Relaxed structures from a DFT study of Pt(MeCp)Me3 adsorbed on bare InP(110)

They can include metastable forms and reference structures, such as a clean host or a free molecule. Learned potentials proposed many of the starting structures, and made any amorphous part.

A slab (C9H16In30P30Pt), relaxed in r2SCAN+rVV10 with the first 24 atoms held:
86
Lattice="12.4857 0 0 0 11.7716 0 0 0 30" pbc="T T F"
P 2.082 1.655 5
P 6.243 1.657 5.001
P 10.404 1.655 5
P 2.081 7.543 5.002
P 6.243 7.545 5.001
P 10.405 7.543 5.002
In 0 0.414 5.651
In 4.163 0.413 5.651
In 8.323 0.413 5.651
In 0 6.3 5.651
In 4.162 6.301 5.651
In 8.323 6.301 5.651
In 2.083 2.927 7.23
In 6.243 2.928 7.231
In 10.403 2.927 7.23
In 2.08 8.813 7.234
In 6.243 8.815 7.232
In 10.406 8.813 7.234
P 0 4.403 7.308
P 4.162 4.407 7.311
P 8.323 4.407 7.311
P 0 10.293 7.313
P 4.161 10.292 7.313
P 8.325 10.292 7.313
In 0.002 0 9.395
In 8.328 0.018 9.384
P 2.08 1.495 9.378
P 6.236 1.499 9.391
P 10.412 1.506 9.391
In 4.155 5.912 9.372
In 8.322 5.905 9.383
In 12.483 5.887 9.389
P 2.07 7.396 9.39
P 6.242 7.402 9.389
P 10.408 7.392 9.388
In 4.156 11.764 9.425
P 4.131 4.411 11.426
P 8.327 4.394 11.443
P 8.328 10.282 11.446
In 2.082 2.892 11.537
In 10.413 2.928 11.544
In 6.214 2.958 11.508
P 0.008 4.402 11.468
In 2.095 8.808 11.55
In 6.223 8.825 11.546
In 10.41 8.806 11.544
P 0.005 10.286 11.482
P 4.15 10.308 11.519
In 0.024 0.418 13.131
In 8.421 0.354 13.146
In 0.005 6.294 13.13
In 4.144 6.274 13.116
In 8.347 6.272 13.11
In 4.116 0.206 13.457
P 6.252 1.528 13.622
P 6.254 7.49 13.725
P 2.075 1.677 13.772
P 10.436 1.665 13.794
P 2.083 7.535 13.792
P 10.406 7.534 13.782
H 5.503 4.461 14.292
H 7.851 3.807 14.549
H 7.751 10.038 14.66
H 4.901 9.563 14.876
H 3.994 3.751 14.981
C 5.008 4.105 15.195
C 5.045 10.467 15.454
C 7.617 3.685 15.61
C 7.623 10.337 15.71
Pt 6.003 2.44 15.843
H 2.949 11.133 15.868
C 4.012 11.322 15.941
H 5.005 4.886 15.956
C 6.275 10.919 15.964
H 8.419 11.033 15.993
H 8.444 3.168 16.101
H 7.444 4.654 16.08
H 7.789 9.413 16.272
C 6.01 0.261 16.793
C 4.604 0.535 16.766
H 4.059 1.176 17.441
H 6.721 0.653 17.513
C 5.724 3.182 17.773
H 4.68 3.48 17.894
H 6.354 4.057 17.943
H 5.958 2.425 18.524

A slab (C9H16In30P30Pt), relaxed in r2SCAN+rVV10 with the first 24 atoms held:
86
Lattice="12.4857 0 0 0 11.7716 0 0 0 30" pbc="T T F"
P 2.082 1.655 5
P 6.243 1.657 5.001
P 10.404 1.655 5
P 2.081 7.543 5.002
P 6.243 7.545 5.001
P 10.405 7.543 5.002
In 0 0.414 5.651
In 4.163 0.413 5.651
In 8.323 0.413 5.651
In 0 6.3 5.651
In 4.162 6.301 5.651
In 8.323 6.301 5.651
In 2.083 2.927 7.23
In 6.243 2.928 7.231
In 10.403 2.927 7.23
In 2.08 8.813 7.234
In 6.243 8.815 7.232
In 10.406 8.813 7.234
P 0 4.403 7.308
P 4.162 4.407 7.311
P 8.323 4.407 7.311
P 0 10.293 7.313
P 4.161 10.292 7.313
P 8.325 10.292 7.313
In 4.154 0.033 9.371
In 8.336 0.032 9.37
P 2.068 1.512 9.387
P 6.246 1.514 9.388
P 10.42 1.514 9.39
In 0.001 5.88 9.395
In 4.158 5.882 9.417
In 8.327 5.893 9.396
P 2.079 7.379 9.38
P 6.24 7.384 9.385
P 10.41 7.386 9.395
In 0.002 11.767 9.4
P 4.129 10.313 11.437
P 8.346 10.299 11.421
In 2.093 2.926 11.544
P 0.002 4.399 11.485
P 4.156 4.412 11.493
P 8.322 4.385 11.47
In 2.106 8.76 11.549
In 10.416 8.809 11.548
In 6.225 8.888 11.468
P 0.025 10.27 11.478
In 6.219 2.923 11.553
In 10.409 2.914 11.558
In 0.001 0.398 13.131
In 4.143 0.407 13.123
In 8.334 0.373 13.13
In 0.037 6.295 13.146
In 8.396 6.26 13.137
In 4.165 6.054 13.446
P 6.245 7.466 13.565
P 6.247 1.611 13.754
P 10.403 1.634 13.79
P 2.074 1.656 13.788
P 2.115 7.527 13.776
P 10.438 7.537 13.797
H 7.769 9.815 14.277
H 5.106 10.172 14.577
H 4.402 3.78 14.964
H 7.044 4.158 15.149
C 4.884 4.652 15.398
C 7.687 9.732 15.364
C 6.29 4.787 15.603
C 4.958 9.763 15.579
H 3.983 9.28 15.653
Pt 6.315 8.273 15.839
H 8.643 9.392 15.769
H 7.412 10.691 15.807
H 2.193 4.989 15.882
C 4.223 5.603 16.225
H 5.081 10.542 16.331
C 6.498 5.813 16.52
C 2.775 5.592 16.581
H 2.348 6.596 16.607
C 5.219 6.375 16.878
H 7.451 6.075 16.967
H 2.648 5.152 17.575
H 5.006 6.924 17.783
C 6.506 8.884 17.821
H 7.096 9.798 17.893
H 5.526 9.065 18.266
H 7.005 8.093 18.389

A slab (C9H16In30P30Pt), relaxed in r2SCAN+rVV10 with the first 24 atoms held:
86
Lattice="12.4857 0 0 0 11.7716 0 0 0 30" pbc="T T F"
P 2.082 1.655 5
P 6.243 1.657 5.001
P 10.404 1.655 5
P 2.081 7.543 5.002
P 6.243 7.545 5.001
P 10.405 7.543 5.002
In 0 0.414 5.651
In 4.163 0.413 5.651
In 8.323 0.413 5.651
In 0 6.3 5.651
In 4.162 6.301 5.651
In 8.323 6.301 5.651
In 2.083 2.927 7.23
In 6.243 2.928 7.231
In 10.403 2.927 7.23
In 2.08 8.813 7.234
In 6.243 8.815 7.232
In 10.406 8.813 7.234
P 0 4.403 7.308
P 4.162 4.407 7.311
P 8.323 4.407 7.311
P 0 10.293 7.313
P 4.161 10.292 7.313
P 8.325 10.292 7.313
In 8.329 0.004 9.401
P 2.078 1.492 9.379
P 6.24 1.493 9.382
P 10.411 1.497 9.391
In 0.003 5.88 9.397
In 4.15 5.918 9.369
In 8.339 5.923 9.363
P 2.068 7.404 9.396
P 6.242 7.399 9.382
P 10.423 7.403 9.392
In 0.001 11.767 9.398
In 4.154 11.766 9.425
P 4.129 4.405 11.422
P 8.361 4.41 11.401
In 2.094 2.869 11.549
In 10.415 2.908 11.549
In 6.244 3.002 11.455
P 0.018 4.382 11.475
In 6.206 8.819 11.535
P 0.002 10.288 11.49
P 4.155 10.328 11.526
P 8.316 10.273 11.478
In 2.101 8.824 11.556
In 10.408 8.806 11.56
In 0.006 6.283 13.125
In 4.135 6.273 13.095
In 8.357 6.261 13.095
In 0.02 0.404 13.159
In 8.373 0.354 13.175
In 4.156 0.216 13.479
P 6.254 1.615 13.57
P 6.245 7.463 13.693
P 10.42 1.647 13.805
P 2.083 1.657 13.791
P 2.082 7.53 13.787
P 10.411 7.521 13.79
H 6.971 4.494 14.229
H 4.464 3.801 14.509
H 6.382 9.72 14.838
H 8.41 3.68 14.933
C 7.422 4.105 15.143
H 3.832 10.287 15.458
C 6.05 10.544 15.455
C 4.741 3.828 15.564
C 4.676 10.964 15.59
Pt 6.288 2.529 15.813
H 5.014 4.834 15.885
H 7.483 4.891 15.896
H 3.926 3.437 16.174
C 6.84 11.337 16.25
H 7.91 11.24 16.39
H 2.732 1.214 16.482
C 4.652 0.246 16.561
C 5.991 0.515 16.94
C 3.437 0.804 17.212
C 6.421 3.322 17.735
H 6.418 4.412 17.714
H 2.906 0.019 17.759
H 6.233 0.926 17.91
H 3.694 1.591 17.921
H 7.366 2.98 18.171
H 5.601 2.981 18.37

A slab (C9H16In30P30Pt), relaxed in r2SCAN+rVV10 with the first 24 atoms held:
86
Lattice="12.4857 0 0 0 11.7716 0 0 0 30" pbc="T T F"
P 2.082 1.655 5
P 6.243 1.657 5.001
P 10.404 1.655 5
P 2.081 7.543 5.002
P 6.243 7.545 5.001
P 10.405 7.543 5.002
In 0 0.414 5.651
In 4.163 0.413 5.651
In 8.323 0.413 5.651
In 0 6.3 5.651
In 4.162 6.301 5.651
In 8.323 6.301 5.651
In 2.083 2.927 7.23
In 6.243 2.928 7.231
In 10.403 2.927 7.23
In 2.08 8.813 7.234
In 6.243 8.815 7.232
In 10.406 8.813 7.234
P 0 4.403 7.308
P 4.162 4.407 7.311
P 8.323 4.407 7.311
P 0 10.293 7.313
P 4.161 10.292 7.313
P 8.325 10.292 7.313
In 0.002 0.003 9.394
In 4.163 0.003 9.405
In 8.322 0.004 9.398
P 2.08 1.499 9.382
P 6.243 1.501 9.381
P 10.407 1.5 9.388
In 0 5.898 9.387
In 4.158 5.903 9.382
In 8.327 5.904 9.381
P 2.079 7.401 9.396
P 6.242 7.397 9.389
P 10.406 7.402 9.395
P 4.149 4.387 11.437
P 8.326 4.387 11.434
In 2.077 2.902 11.542
In 6.234 2.92 11.531
In 10.412 2.926 11.538
P 0.007 4.406 11.462
In 6.229 8.812 11.547
P 0.005 10.291 11.482
P 4.171 10.32 11.498
P 8.314 10.296 11.492
In 2.102 8.828 11.552
In 10.402 8.823 11.553
In 0.005 0.426 13.131
In 8.31 0.443 13.132
In 4.15 6.256 13.105
In 8.345 6.263 13.094
In 12.484 6.297 13.121
In 4.191 0.339 13.313
P 6.248 7.468 13.741
P 2.079 1.667 13.773
P 6.256 1.718 13.771
P 10.406 1.663 13.779
P 2.09 7.524 13.778
P 10.399 7.531 13.78
H 3.945 9.642 14.779
H 6.605 9.812 15.235
C 4.445 10.405 15.364
C 5.854 10.449 15.677
C 3.806 11.381 16.199
H 2.745 11.576 16.242
C 6.074 11.467 16.631
H 7.719 1.046 16.658
H 4.326 7.386 16.678
C 4.802 0.269 16.963
H 8.155 11.138 16.999
C 7.395 0.131 17.163
H 5.991 7.495 17.31
C 4.945 7.73 17.51
H 4.64 1.096 17.638
Pt 4.73 9.769 17.619
H 2.312 8.896 18.077
H 7.345 0.344 18.232
H 4.624 7.237 18.427
C 3.052 9.364 18.73
H 6.836 9.588 19.124
H 2.66 10.306 19.117
C 5.774 9.621 19.373
H 3.266 8.696 19.564
H 5.508 8.726 19.933
H 5.557 10.503 19.976
